Relaxed structures from a DFT study of Ru(EtCp)2 adsorbed on bare Ru(0001)

They can include metastable forms and reference structures, such as a clean host or a free molecule. Learned potentials proposed many of the starting structures, and made any amorphous part.

A slab (C14H18Ru65), relaxed in r2SCAN+rVV10 with the first 32 atoms held:
97
Lattice="10.788 0 0 -5.394 9.3427 0 0 0 30" pbc="T T F"
Ru 0 1.557 5
Ru 2.697 1.557 5
Ru 5.394 1.557 5
Ru 8.091 1.557 5
Ru -1.349 3.893 5
Ru 1.349 3.893 5
Ru 4.045 3.893 5
Ru 6.743 3.893 5
Ru -2.697 6.229 5
Ru 0 6.229 5
Ru 2.697 6.229 5
Ru 5.394 6.229 5
Ru -4.045 8.564 5
Ru -1.349 8.564 5
Ru 1.349 8.564 5
Ru 4.045 8.564 5
Ru 1.349 0.779 7.126
Ru 4.045 0.779 7.126
Ru 6.743 0.779 7.126
Ru 9.44 0.779 7.126
Ru 0 3.114 7.126
Ru 2.697 3.114 7.126
Ru 5.394 3.114 7.126
Ru 8.091 3.114 7.126
Ru -1.349 5.45 7.126
Ru 1.349 5.45 7.126
Ru 4.045 5.45 7.126
Ru 6.743 5.45 7.126
Ru -2.697 7.786 7.126
Ru 0 7.786 7.126
Ru 2.697 7.786 7.126
Ru 5.394 7.786 7.126
Ru 0.012 1.55 9.246
Ru 2.706 1.549 9.241
Ru -1.339 3.893 9.248
Ru 1.357 3.888 9.246
Ru 4.057 3.889 9.239
Ru -2.69 6.224 9.243
Ru 0.005 6.222 9.245
Ru 2.709 6.222 9.245
Ru 5.398 6.222 9.24
Ru -4.036 8.564 9.244
Ru 5.4 1.554 9.252
Ru 8.107 1.553 9.255
Ru 6.753 3.883 9.253
Ru -1.335 8.561 9.253
Ru 1.36 8.554 9.255
Ru 4.049 8.564 9.252
Ru 1.349 0.822 11.288
Ru 4.065 0.797 11.292
Ru 6.745 0.775 11.299
Ru 9.444 0.781 11.299
Ru 0.012 3.11 11.298
Ru 2.704 3.111 11.298
Ru 5.386 3.086 11.29
Ru 8.107 3.09 11.294
Ru -1.311 5.438 11.29
Ru 1.351 5.445 11.298
Ru 4.007 5.426 11.284
Ru 6.74 5.425 11.312
Ru -2.672 7.79 11.316
Ru 0.032 7.786 11.29
Ru 2.694 7.783 11.298
Ru 5.386 7.793 11.325
C 6.583 7.061 13.239
H 5.626 7.673 13.274
H 5.757 4.981 13.696
C 6.614 5.642 13.654
C -2.916 7.634 13.676
H -2.682 8.69 13.722
H 8.378 3.371 13.775
C -2.892 5.365 14.266
H 3.742 6.29 14.295
C -2.135 6.574 14.262
H -0.307 4.321 14.646
H -1.122 6.685 14.617
C 8.345 4.004 14.684
H 2.26 5.643 14.98
C 3.114 6.289 15.191
H 7.581 3.55 15.322
C -1.075 3.975 15.344
H 2.736 7.306 15.323
Ru -3.962 6.877 15.446
H -0.815 2.957 15.638
H 4.61 8.667 16.026
H -1.048 4.609 16.234
H 4.183 4.756 16.267
C 3.882 5.798 16.412
C 5.303 8.002 16.52
C 5.101 6.601 16.746
H 1.641 0.004 16.975
C -4.194 8.363 17.014
H 3.219 5.803 17.286
C 6.283 6.106 17.39
C -3.586 7.189 17.555
H 6.445 5.081 17.692
H -2.607 7.131 18.005

A slab (C14H18Ru65), relaxed in r2SCAN+rVV10 with the first 32 atoms held:
97
Lattice="10.788 0 0 -5.394 9.3427 0 0 0 30" pbc="T T F"
Ru 0 1.557 5
Ru 2.697 1.557 5
Ru 5.394 1.557 5
Ru 8.091 1.557 5
Ru -1.349 3.893 5
Ru 1.349 3.893 5
Ru 4.045 3.893 5
Ru 6.743 3.893 5
Ru -2.697 6.229 5
Ru 0 6.229 5
Ru 2.697 6.229 5
Ru 5.394 6.229 5
Ru -4.045 8.564 5
Ru -1.349 8.564 5
Ru 1.349 8.564 5
Ru 4.045 8.564 5
Ru 1.349 0.779 7.126
Ru 4.045 0.779 7.126
Ru 6.743 0.779 7.126
Ru 9.44 0.779 7.126
Ru 0 3.114 7.126
Ru 2.697 3.114 7.126
Ru 5.394 3.114 7.126
Ru 8.091 3.114 7.126
Ru -1.349 5.45 7.126
Ru 1.349 5.45 7.126
Ru 4.045 5.45 7.126
Ru 6.743 5.45 7.126
Ru -2.697 7.786 7.126
Ru 0 7.786 7.126
Ru 2.697 7.786 7.126
Ru 5.394 7.786 7.126
Ru 0.008 1.552 9.247
Ru 2.706 1.554 9.248
Ru 5.404 1.558 9.246
Ru 8.099 1.559 9.248
Ru 6.751 3.888 9.243
Ru -2.688 6.221 9.24
Ru 0.003 6.222 9.25
Ru 2.708 6.224 9.25
Ru 5.402 6.224 9.242
Ru -4.038 8.557 9.248
Ru -1.341 8.558 9.246
Ru 1.357 8.56 9.234
Ru 4.052 8.559 9.248
Ru -1.343 3.889 9.253
Ru 1.357 3.891 9.252
Ru 4.057 3.89 9.252
Ru 1.354 0.772 11.296
Ru 4.011 0.803 11.278
Ru 6.751 0.791 11.335
Ru 9.483 0.807 11.284
Ru 0.004 3.111 11.3
Ru 2.701 3.116 11.299
Ru 5.394 3.125 11.297
Ru 8.102 3.121 11.3
Ru -1.358 5.429 11.291
Ru 1.355 5.414 11.287
Ru 4.065 5.431 11.29
Ru 6.743 5.452 11.304
Ru -2.723 7.783 11.287
Ru -0.006 7.782 11.319
Ru 2.703 7.78 11.326
Ru 5.424 7.782 11.289
H 6.787 0.604 13.245
C 1.331 8.798 13.221
C 2.459 7.98 13.716
C 0.108 8.098 13.673
H 3.497 8.288 13.737
H -0.885 8.527 13.679
H -0.557 5.097 14.02
H 4.573 1.609 14.241
H -2.338 6.788 14.331
C 1.913 6.825 14.378
C 0.49 6.888 14.364
C -0.456 5.834 14.836
H 2.5 6.015 14.786
H 3.216 2.514 14.896
C 4.225 2.162 15.119
H 4.868 3.039 15.224
C -1.837 6.357 15.203
Ru 1.28 8.632 15.44
H -2.471 5.545 15.563
H 0 5.297 15.673
H 7.044 2.147 15.824
H -1.775 7.123 15.98
H 3.514 0.474 16.26
C 6.861 1.243 16.386
C 4.238 1.288 16.367
C 5.573 0.695 16.694
H 8.932 0.506 16.817
C 7.865 0.368 16.904
H 3.904 1.878 17.23
C 0.404 8.817 17.412
C 1.813 8.615 17.541
H -0.368 8.165 17.793
H 2.296 7.783 18.03

A slab (C14H18Ru65), relaxed in r2SCAN+rVV10 with the first 32 atoms held:
97
Lattice="10.788 0 0 -5.394 9.3427 0 0 0 30" pbc="T T F"
Ru 0 1.557 5
Ru 2.697 1.557 5
Ru 5.394 1.557 5
Ru 8.091 1.557 5
Ru -1.349 3.893 5
Ru 1.349 3.893 5
Ru 4.045 3.893 5
Ru 6.743 3.893 5
Ru -2.697 6.229 5
Ru 0 6.229 5
Ru 2.697 6.229 5
Ru 5.394 6.229 5
Ru -4.045 8.564 5
Ru -1.349 8.564 5
Ru 1.349 8.564 5
Ru 4.045 8.564 5
Ru 1.349 0.779 7.126
Ru 4.045 0.779 7.126
Ru 6.743 0.779 7.126
Ru 9.44 0.779 7.126
Ru 0 3.114 7.126
Ru 2.697 3.114 7.126
Ru 5.394 3.114 7.126
Ru 8.091 3.114 7.126
Ru -1.349 5.45 7.126
Ru 1.349 5.45 7.126
Ru 4.045 5.45 7.126
Ru 6.743 5.45 7.126
Ru -2.697 7.786 7.126
Ru 0 7.786 7.126
Ru 2.697 7.786 7.126
Ru 5.394 7.786 7.126
Ru 8.1 1.549 9.24
Ru 5.405 1.55 9.246
Ru -1.337 3.888 9.239
Ru 4.057 3.894 9.248
Ru 6.751 3.887 9.246
Ru -2.685 6.221 9.246
Ru 0.004 6.222 9.241
Ru 2.703 6.223 9.241
Ru 5.399 6.222 9.246
Ru 1.358 8.564 9.245
Ru 0.006 1.554 9.252
Ru 2.712 1.553 9.255
Ru 1.357 3.883 9.253
Ru -4.035 8.555 9.255
Ru -1.343 8.563 9.256
Ru 4.057 8.56 9.253
Ru 1.35 0.774 11.299
Ru 4.053 0.78 11.298
Ru 6.743 0.82 11.289
Ru 9.458 0.796 11.293
Ru -0.009 3.085 11.29
Ru 2.712 3.088 11.294
Ru 5.409 3.108 11.297
Ru 8.099 3.111 11.298
Ru -1.386 5.431 11.284
Ru 1.342 5.425 11.311
Ru 4.082 5.44 11.291
Ru 6.748 5.445 11.298
Ru -2.698 7.778 11.299
Ru -0.012 7.796 11.321
Ru 2.721 7.787 11.316
Ru 5.428 7.788 11.289
C 1.229 7.034 13.289
H 0.295 7.656 13.327
H 2.994 3.283 13.638
H 0.365 4.975 13.719
C 1.241 5.607 13.659
C 2.546 7.566 13.675
H 2.808 8.615 13.739
C 2.546 5.276 14.194
C 3.333 6.469 14.187
H 5.123 4.173 14.517
H 4.365 6.547 14.495
C 2.979 3.898 14.565
H 2.214 3.431 15.192
C 4.351 3.824 15.21
H 4.593 2.794 15.475
Ru 1.598 6.771 15.485
H 0.005 3.786 15.858
H 4.397 4.436 16.115
H -0.209 8.876 16.381
H -1.057 6.335 16.58
C 0.369 8.045 16.757
C -0.108 3.653 16.936
C -0.08 6.695 16.866
H -0.037 2.587 17.153
H -1.114 3.98 17.205
C 1.727 8.095 17.2
H 2.354 8.973 17.232
C 0.991 5.893 17.38
H 1.945 4.01 17.509
C 2.108 6.771 17.581
C 0.954 4.433 17.702
H 3.076 6.474 17.956
H 0.782 4.317 18.779

A slab (C14H18Ru65), relaxed in r2SCAN+rVV10 with the first 32 atoms held:
97
Lattice="10.788 0 0 -5.394 9.3427 0 0 0 30" pbc="T T F"
Ru 0 1.557 5
Ru 2.697 1.557 5
Ru 5.394 1.557 5
Ru 8.091 1.557 5
Ru -1.349 3.893 5
Ru 1.349 3.893 5
Ru 4.045 3.893 5
Ru 6.743 3.893 5
Ru -2.697 6.229 5
Ru 0 6.229 5
Ru 2.697 6.229 5
Ru 5.394 6.229 5
Ru -4.045 8.564 5
Ru -1.349 8.564 5
Ru 1.349 8.564 5
Ru 4.045 8.564 5
Ru 1.349 0.779 7.126
Ru 4.045 0.779 7.126
Ru 6.743 0.779 7.126
Ru 9.44 0.779 7.126
Ru 0 3.114 7.126
Ru 2.697 3.114 7.126
Ru 5.394 3.114 7.126
Ru 8.091 3.114 7.126
Ru -1.349 5.45 7.126
Ru 1.349 5.45 7.126
Ru 4.045 5.45 7.126
Ru 6.743 5.45 7.126
Ru -2.697 7.786 7.126
Ru 0 7.786 7.126
Ru 2.697 7.786 7.126
Ru 5.394 7.786 7.126
Ru 0.012 1.553 9.248
Ru 2.703 1.551 9.246
Ru 5.405 1.55 9.248
Ru -1.34 3.887 9.248
Ru 1.356 3.887 9.248
Ru 4.053 3.887 9.245
Ru -2.688 6.223 9.248
Ru 0.008 6.223 9.246
Ru 2.704 6.223 9.249
Ru 5.404 6.226 9.249
Ru -4.038 8.562 9.248
Ru -1.339 8.557 9.249
Ru 1.356 8.559 9.245
Ru 4.055 8.556 9.246
Ru 8.099 1.554 9.253
Ru 6.754 3.887 9.25
Ru 1.371 0.783 11.289
Ru 4.052 0.779 11.296
Ru 6.728 0.779 11.293
Ru 9.442 0.775 11.317
Ru 0.011 3.123 11.296
Ru 2.703 3.11 11.296
Ru 5.397 3.11 11.297
Ru 8.086 3.117 11.298
Ru -1.341 5.44 11.309
Ru 1.353 5.448 11.297
Ru 6.734 5.438 11.292
Ru 4.051 5.45 11.298
Ru -2.698 7.793 11.307
Ru 0.017 7.79 11.294
Ru 2.689 7.764 11.294
Ru 5.398 7.766 11.29
H 9.257 0.908 13.383
H -1.553 5.502 13.619
H 0.48 2.695 13.798
H -2.296 7.872 13.751
H 4.958 8.906 13.84
H 2.591 8.219 14.04
H -3.667 6.801 14.14
C 9.616 0.278 14.243
H 7.326 3.604 14.155
C -2.682 7.136 14.478
C -1.723 5.959 14.616
C 0.305 2.348 14.812
C 3.028 8.873 14.804
H -0.741 6.301 14.956
H 7.652 0.227 15.139
C -0.49 1.215 15.181
C 7.659 3.829 15.162
H -2.811 7.666 15.426
C -2.257 4.906 15.526
H 3.322 8.242 15.646
C 0.855 2.927 15.992
H 1.498 3.793 16.031
Ru -1.324 3.015 16.098
C 7.294 3.122 16.346
H 6.642 2.263 16.397
C -0.42 1.1 16.609
C -2.099 4.86 16.95
C 0.406 2.154 17.106
H 9.879 0.346 17.207
C 7.93 3.761 17.454
H -1.502 5.545 17.534
H 0.647 2.333 18.142
H 7.851 3.465 18.489

A slab (C14H18Ru65), relaxed in r2SCAN+rVV10 with the first 32 atoms held:
97
Lattice="10.788 0 0 -5.394 9.3427 0 0 0 30" pbc="T T F"
Ru 0 1.557 5
Ru 2.697 1.557 5
Ru 5.394 1.557 5
Ru 8.091 1.557 5
Ru -1.349 3.893 5
Ru 1.349 3.893 5
Ru 4.045 3.893 5
Ru 6.743 3.893 5
Ru -2.697 6.229 5
Ru 0 6.229 5
Ru 2.697 6.229 5
Ru 5.394 6.229 5
Ru -4.045 8.564 5
Ru -1.349 8.564 5
Ru 1.349 8.564 5
Ru 4.045 8.564 5
Ru 1.349 0.779 7.126
Ru 4.045 0.779 7.126
Ru 6.743 0.779 7.126
Ru 9.44 0.779 7.126
Ru 0 3.114 7.126
Ru 2.697 3.114 7.126
Ru 5.394 3.114 7.126
Ru 8.091 3.114 7.126
Ru -1.349 5.45 7.126
Ru 1.349 5.45 7.126
Ru 4.045 5.45 7.126
Ru 6.743 5.45 7.126
Ru -2.697 7.786 7.126
Ru 0 7.786 7.126
Ru 2.697 7.786 7.126
Ru 5.394 7.786 7.126
Ru 2.703 1.552 9.24
Ru 5.401 1.556 9.249
Ru 1.351 3.896 9.249
Ru 4.048 3.886 9.25
Ru -2.699 6.222 9.249
Ru 0.013 6.231 9.237
Ru 2.707 6.239 9.223
Ru 5.4 6.218 9.247
Ru -4.029 8.548 9.233
Ru -1.344 8.564 9.224
Ru 1.358 8.555 9.243
Ru 4.055 8.564 9.231
Ru 0.019 1.557 9.25
Ru 8.089 1.557 9.253
Ru -1.329 3.878 9.25
Ru 6.753 3.886 9.252
Ru 4.069 0.779 11.285
Ru 6.71 0.78 11.294
Ru 9.411 0.768 11.287
Ru 2.725 3.111 11.298
Ru 5.403 3.111 11.301
Ru 8.059 3.111 11.284
Ru 4.056 5.443 11.284
Ru 6.715 5.432 11.291
Ru -1.383 5.462 11.281
Ru 5.349 7.722 11.299
Ru -2.647 7.759 11.303
Ru -0.028 7.84 11.306
Ru 2.726 7.795 11.302
Ru 1.318 0.78 11.366
Ru 0.039 3.098 11.356
Ru 1.314 5.435 11.368
H 1.374 7.088 12.307
H -4.01 8.459 12.272
H 9.23 0.986 13.345
C 0.757 1.147 13.288
C 0.742 5.022 13.282
H -1.565 5.148 13.33
C -0.584 1.147 13.842
C -0.597 5.019 13.84
Ru 0.338 3.082 14.284
C 1.63 1.336 14.415
H 2.708 1.395 14.357
C 1.617 4.836 14.409
H 2.695 4.786 14.353
H 7.515 5.585 14.815
H 7.702 3.836 14.856
C -0.54 1.304 15.258
C -0.555 4.861 15.254
C 7.721 4.738 15.473
H 3.033 8.597 15.458
C 0.844 1.429 15.602
C 0.831 4.736 15.597
H 8.229 1.734 15.756
C 9.08 1.195 16.18
H 6.904 4.674 16.194
C -1.727 4.896 16.183
C 3.302 9.072 16.404
H 1.222 1.578 16.604
H 1.214 4.588 16.597
H -1.708 5.854 16.717
H 4.134 8.511 16.835
H -1.604 4.123 16.948
H 9.319 1.672 17.136
H 2.447 8.993 17.078

A slab (C14H18Ru65), relaxed in r2SCAN+rVV10 with the first 32 atoms held:
97
Lattice="10.788 0 0 -5.394 9.3427 0 0 0 30" pbc="T T F"
Ru 0 1.557 5
Ru 2.697 1.557 5
Ru 5.394 1.557 5
Ru 8.091 1.557 5
Ru -1.349 3.893 5
Ru 1.349 3.893 5
Ru 4.045 3.893 5
Ru 6.743 3.893 5
Ru -2.697 6.229 5
Ru 0 6.229 5
Ru 2.697 6.229 5
Ru 5.394 6.229 5
Ru -4.045 8.564 5
Ru -1.349 8.564 5
Ru 1.349 8.564 5
Ru 4.045 8.564 5
Ru 1.349 0.779 7.126
Ru 4.045 0.779 7.126
Ru 6.743 0.779 7.126
Ru 9.44 0.779 7.126
Ru 0 3.114 7.126
Ru 2.697 3.114 7.126
Ru 5.394 3.114 7.126
Ru 8.091 3.114 7.126
Ru -1.349 5.45 7.126
Ru 1.349 5.45 7.126
Ru 4.045 5.45 7.126
Ru 6.743 5.45 7.126
Ru -2.697 7.786 7.126
Ru 0 7.786 7.126
Ru 2.697 7.786 7.126
Ru 5.394 7.786 7.126
Ru 2.703 1.549 9.232
Ru 8.099 1.549 9.247
Ru -0.003 1.558 9.248
Ru 5.401 1.56 9.23
Ru 1.36 3.878 9.248
Ru 4.055 3.882 9.244
Ru -0.004 6.232 9.244
Ru 2.708 6.226 9.235
Ru -4.043 8.565 9.242
Ru -1.341 8.56 9.241
Ru 1.363 8.562 9.24
Ru 4.038 8.555 9.224
Ru -1.331 3.889 9.25
Ru 6.747 3.899 9.256
Ru -2.687 6.222 9.252
Ru 5.405 6.229 9.253
Ru 1.347 0.738 11.307
Ru 4.098 0.753 11.303
Ru 6.702 0.769 11.312
Ru 5.42 3.121 11.288
Ru 8.058 3.141 11.282
Ru -1.367 5.484 11.284
Ru 1.338 5.469 11.278
Ru 4.09 5.47 11.283
Ru 6.737 5.478 11.293
Ru -2.689 7.768 11.295
Ru -0.03 7.821 11.285
Ru 2.711 7.798 11.299
Ru 5.408 7.793 11.28
Ru 9.451 0.832 11.379
Ru 0.015 3.091 11.354
Ru 2.718 3.187 11.386
H 2.779 1.534 12.28
H 2.688 9.329 12.362
H 1.323 5.943 13.136
C -0.946 1.805 13.176
C 2.453 3.875 13.297
H 8.462 3.606 13.491
C 1.631 5.008 13.677
C -1.639 2.861 13.904
H 0.469 0.269 14.025
C -0.174 1.123 14.199
Ru 0.529 3.182 14.223
C 2.699 3.171 14.523
H 3.26 2.252 14.606
H 1.971 7.71 14.979
C 1.393 5.02 15.082
C -1.361 2.789 15.297
H -0.166 6.442 15.255
C -0.446 1.7 15.471
C 2.065 3.867 15.6
C 0.726 6.137 15.813
H -1.994 4.679 16.016
C 1.667 7.337 15.96
H -0.023 1.376 16.411
H 7.742 3.349 16.434
C -1.992 3.638 16.354
H 2.57 7.062 16.508
H 1.174 8.152 16.491
H 2.082 3.573 16.64
H 0.389 5.796 16.795
C -1.331 3.521 17.721
H -0.268 3.762 17.666
H -1.424 2.509 18.118
H -1.795 4.202 18.436

A slab (C14H18Ru65), relaxed in r2SCAN+rVV10 with the first 32 atoms held:
97
Lattice="10.788 0 0 -5.394 9.3427 0 0 0 30" pbc="T T F"
Ru 0 1.557 5
Ru 2.697 1.557 5
Ru 5.394 1.557 5
Ru 8.091 1.557 5
Ru -1.349 3.893 5
Ru 1.349 3.893 5
Ru 4.045 3.893 5
Ru 6.743 3.893 5
Ru -2.697 6.229 5
Ru 0 6.229 5
Ru 2.697 6.229 5
Ru 5.394 6.229 5
Ru -4.045 8.564 5
Ru -1.349 8.564 5
Ru 1.349 8.564 5
Ru 4.045 8.564 5
Ru 1.349 0.779 7.126
Ru 4.045 0.779 7.126
Ru 6.743 0.779 7.126
Ru 9.44 0.779 7.126
Ru 0 3.114 7.126
Ru 2.697 3.114 7.126
Ru 5.394 3.114 7.126
Ru 8.091 3.114 7.126
Ru -1.349 5.45 7.126
Ru 1.349 5.45 7.126
Ru 4.045 5.45 7.126
Ru 6.743 5.45 7.126
Ru -2.697 7.786 7.126
Ru 0 7.786 7.126
Ru 2.697 7.786 7.126
Ru 5.394 7.786 7.126
Ru 0.009 1.558 9.244
Ru 5.406 1.562 9.244
Ru 8.101 1.552 9.247
Ru -1.342 3.902 9.22
Ru 1.354 3.887 9.246
Ru -2.692 6.223 9.228
Ru 0.005 6.221 9.247
Ru 2.708 6.222 9.243
Ru 5.404 6.219 9.238
Ru -1.353 8.561 9.239
Ru 1.352 8.56 9.239
Ru 4.054 8.558 9.23
Ru 2.704 1.545 9.258
Ru 4.062 3.888 9.255
Ru 6.747 3.887 9.252
Ru -4.04 8.552 9.251
Ru 4.059 0.811 11.312
Ru 6.782 0.783 11.298
Ru 9.424 0.752 11.302
Ru 0.036 3.117 11.33
Ru 2.723 3.1 11.302
Ru 5.424 3.146 11.292
Ru 8.101 3.137 11.309
Ru -1.337 5.44 11.287
Ru 6.756 5.432 11.287
Ru 1.353 5.487 11.28
Ru 4.077 5.471 11.292
Ru 5.296 7.73 11.302
Ru 0.023 7.751 11.273
Ru 2.714 7.772 11.293
Ru 1.355 0.818 11.356
Ru -2.621 7.785 11.39
H -4.173 8.479 12.181
H 8.111 1.566 12.385
H 5.179 0.172 13.163
C 0.764 2.662 13.179
C -2.202 8.405 13.298
H 2.474 4.135 13.451
C -1.136 9.293 13.723
C 1.874 3.318 13.857
H -0.6 1.083 14.019
Ru 2.322 1.108 14.071
C 0.228 1.76 14.178
H 6.607 1.503 14.405
C -3.06 8.291 14.446
H 5.345 2.715 14.535
H -3.977 7.72 14.476
C 4.106 0.314 15.096
C 5.965 2.026 15.116
C 1.924 2.943 15.23
C 0.882 1.979 15.422
C -2.481 9.003 15.543
H 6.613 2.614 15.769
C 5.111 1.052 15.92
H 3.813 3.54 16.017
C 2.755 3.607 16.284
H 2.516 4.676 16.26
H 5.761 0.307 16.396
H 0.629 1.502 16.358
H -2.871 9.037 16.551
H 4.602 1.567 16.739
H 2.703 1.997 17.748
C 2.517 3.071 17.689
H 1.487 3.246 18.006
H 3.175 3.563 18.407

The free adsorbate (C14H18Ru), relaxed in r2SCAN+rVV10:
33
C14H18Ru
Ru 0.258 0.725 -0.049
C -1.219 1.82 1.122
C -1.403 0.415 1.334
C -2.646 -0.381 1.084
C -3.477 0.117 -0.092
C -0.194 -0.084 1.919
C 0.726 1 2.061
C 0.09 2.179 1.566
H -1.944 2.495 0.694
H -2.362 -1.425 0.923
H -3.26 -0.369 1.993
H -3.84 1.132 0.08
H -4.348 -0.521 -0.251
H -2.88 0.126 -1.005
H -0.021 -1.109 2.211
H 1.722 0.941 2.472
H 0.522 3.167 1.536
C 2.042 0.499 -1.279
C 1.294 -0.723 -1.313
C 1.769 -2.085 -0.917
C 2.779 -2.085 0.224
C 0.016 -0.416 -1.885
C -0.023 0.978 -2.194
C 1.233 1.544 -1.818
H 3.048 0.614 -0.904
H 0.9 -2.69 -0.645
H 2.216 -2.57 -1.794
H 2.36 -1.596 1.105
H 3.691 -1.553 -0.052
H 3.062 -3.104 0.493
H -0.775 -1.13 -2.058
H -0.851 1.51 -2.637
H 1.519 2.579 -1.924

A slab (C14H18Ru65), relaxed in rev-vdW-DF2 with the first 32 atoms held:
97
Lattice="10.8452 0 0 -5.4226 9.3922 0 0 0 30.159" pbc="T T F"
Ru 0 1.565 5.027
Ru 2.711 1.565 5.027
Ru 5.423 1.565 5.027
Ru 8.134 1.565 5.027
Ru -1.356 3.914 5.027
Ru 1.356 3.914 5.027
Ru 4.066 3.914 5.027
Ru 6.779 3.914 5.027
Ru -2.711 6.262 5.027
Ru 0 6.262 5.027
Ru 2.711 6.262 5.027
Ru 5.423 6.262 5.027
Ru -4.066 8.609 5.027
Ru -1.356 8.609 5.027
Ru 1.356 8.609 5.027
Ru 4.066 8.609 5.027
Ru 1.356 0.783 7.164
Ru 4.066 0.783 7.164
Ru 6.779 0.783 7.164
Ru 9.49 0.783 7.164
Ru 0 3.131 7.164
Ru 2.711 3.131 7.164
Ru 5.423 3.131 7.164
Ru 8.134 3.131 7.164
Ru -1.356 5.479 7.164
Ru 1.356 5.479 7.164
Ru 4.066 5.479 7.164
Ru 6.779 5.479 7.164
Ru -2.711 7.827 7.164
Ru 0 7.827 7.164
Ru 2.711 7.827 7.164
Ru 5.423 7.827 7.164
Ru 0.01 1.558 9.293
Ru 2.718 1.559 9.288
Ru 5.427 1.563 9.3
Ru 8.147 1.563 9.302
Ru -1.348 3.915 9.295
Ru 1.363 3.909 9.294
Ru 4.077 3.911 9.287
Ru 6.787 3.906 9.303
Ru -2.706 6.257 9.293
Ru 0.003 6.257 9.292
Ru 2.723 6.257 9.292
Ru 5.424 6.256 9.289
Ru -4.059 8.611 9.292
Ru -1.344 8.607 9.302
Ru 1.364 8.6 9.302
Ru 4.068 8.61 9.298
Ru 1.356 0.828 11.349
Ru 4.028 5.456 11.345
Ru 4.083 0.802 11.354
Ru 6.781 0.781 11.36
Ru 9.493 0.787 11.36
Ru 0.008 3.129 11.359
Ru 2.718 3.128 11.358
Ru 5.414 3.107 11.353
Ru 8.149 3.11 11.355
Ru -1.318 5.465 11.351
Ru 1.357 5.475 11.359
Ru 6.775 5.454 11.378
Ru -2.687 7.833 11.378
Ru 0.029 7.826 11.352
Ru 2.708 7.824 11.359
Ru 5.413 7.836 11.386
C 6.594 7.13 13.292
H 5.625 7.748 13.331
C 6.622 5.713 13.737
C -2.959 7.711 13.738
H 5.756 5.05 13.777
H -2.727 8.776 13.776
H 8.495 3.477 13.926
C -2.953 5.449 14.387
C -2.192 6.662 14.369
H 3.637 6.258 14.458
H -1.178 6.783 14.745
C 8.333 4.093 14.841
H -0.383 4.465 15.08
H 2.223 5.535 15.238
H 7.504 3.604 15.38
C 3.053 6.239 15.392
Ru 6.804 6.996 15.511
H 2.618 7.242 15.527
C -1.233 4.087 15.67
H -0.984 3.063 15.984
H 4.489 8.71 16.033
H 4.261 4.784 16.453
H -1.335 4.71 16.573
C 3.909 5.821 16.587
C 5.227 8.1 16.551
C 5.098 6.699 16.849
H 1.475 0.171 16.921
C -4.339 8.553 17.013
H 3.283 5.811 17.499
C 6.316 6.296 17.503
C -3.663 7.436 17.605
H 6.534 5.292 17.861
H -2.672 7.452 18.052

A slab (C14H18Ru65), relaxed in vdW-DF2 with the first 32 atoms held:
97
Lattice="11.1785 0 0 -5.5893 9.6809 0 0 0 31.086" pbc="T T F"
Ru 0 1.613 5.181
Ru 2.795 1.613 5.181
Ru 5.589 1.613 5.181
Ru 8.384 1.613 5.181
Ru -1.398 4.034 5.181
Ru 1.398 4.034 5.181
Ru 4.191 4.034 5.181
Ru 6.987 4.034 5.181
Ru -2.795 6.455 5.181
Ru 0 6.455 5.181
Ru 2.795 6.455 5.181
Ru 5.589 6.455 5.181
Ru -4.191 8.874 5.181
Ru -1.398 8.874 5.181
Ru 1.398 8.874 5.181
Ru 4.191 8.874 5.181
Ru 1.398 0.807 7.384
Ru 4.191 0.807 7.384
Ru 6.987 0.807 7.384
Ru 9.782 0.807 7.384
Ru 0 3.227 7.384
Ru 2.795 3.227 7.384
Ru 5.589 3.227 7.384
Ru 8.384 3.227 7.384
Ru -1.398 5.647 7.384
Ru 1.398 5.647 7.384
Ru 4.191 5.647 7.384
Ru 6.987 5.647 7.384
Ru -2.795 8.068 7.384
Ru 0 8.068 7.384
Ru 2.795 8.068 7.384
Ru 5.589 8.068 7.384
Ru 0.007 1.611 9.579
Ru 2.8 1.61 9.578
Ru 5.596 1.61 9.579
Ru 8.39 1.611 9.58
Ru -1.39 4.033 9.585
Ru 1.403 4.03 9.58
Ru 4.198 4.03 9.579
Ru 6.991 4.033 9.586
Ru -2.789 6.449 9.579
Ru 0.005 6.45 9.579
Ru 2.801 6.449 9.579
Ru 5.596 6.45 9.579
Ru -4.183 8.871 9.583
Ru -1.394 8.87 9.584
Ru 1.402 8.871 9.581
Ru 4.199 8.871 9.582
Ru 1.396 0.813 11.704
Ru 4.198 0.813 11.705
Ru 6.984 0.802 11.705
Ru 9.789 0.802 11.705
Ru 0.01 3.224 11.706
Ru 2.797 3.224 11.708
Ru 5.581 3.221 11.704
Ru 8.387 3.217 11.709
Ru -1.381 5.642 11.705
Ru 1.401 5.646 11.705
Ru 4.19 5.646 11.704
Ru 6.976 5.639 11.707
Ru -2.789 8.075 11.712
Ru 0.016 8.073 11.7
Ru 2.797 8.064 11.706
Ru 5.576 8.075 11.698
H 8.365 3.344 14.206
H -4.383 8.216 14.796
C -3.69 7.397 14.91
H -1.681 8.411 14.899
H 6.144 5.596 15.023
C 7.144 6.004 15.03
C -2.255 7.5 14.962
C -1.722 6.173 15.119
C 8.438 3.734 15.242
C -2.819 5.238 15.181
H -0.674 5.926 15.189
H -0.57 3.477 15.321
H 7.552 3.346 15.756
H 9.694 2.071 15.861
C -1.459 3.163 15.876
H 4.855 7.454 16.712
H -1.353 3.495 16.911
Ru -3.006 6.667 16.92
C 4.582 7.665 17.748
H 3.499 7.561 17.846
H 4.837 8.706 17.958
H 5.02 5.67 18.476
H -3.949 8.999 18.517
C -3.571 7.997 18.644
C 5.303 6.7 18.714
C 6.812 6.798 18.712
C -2.187 7.64 18.78
H -1.353 8.323 18.774
C 7.728 5.699 18.896
C -2.113 6.216 18.938
H 7.444 4.662 19.001
H -1.212 5.638 19.072
H 4.947 6.889 19.735
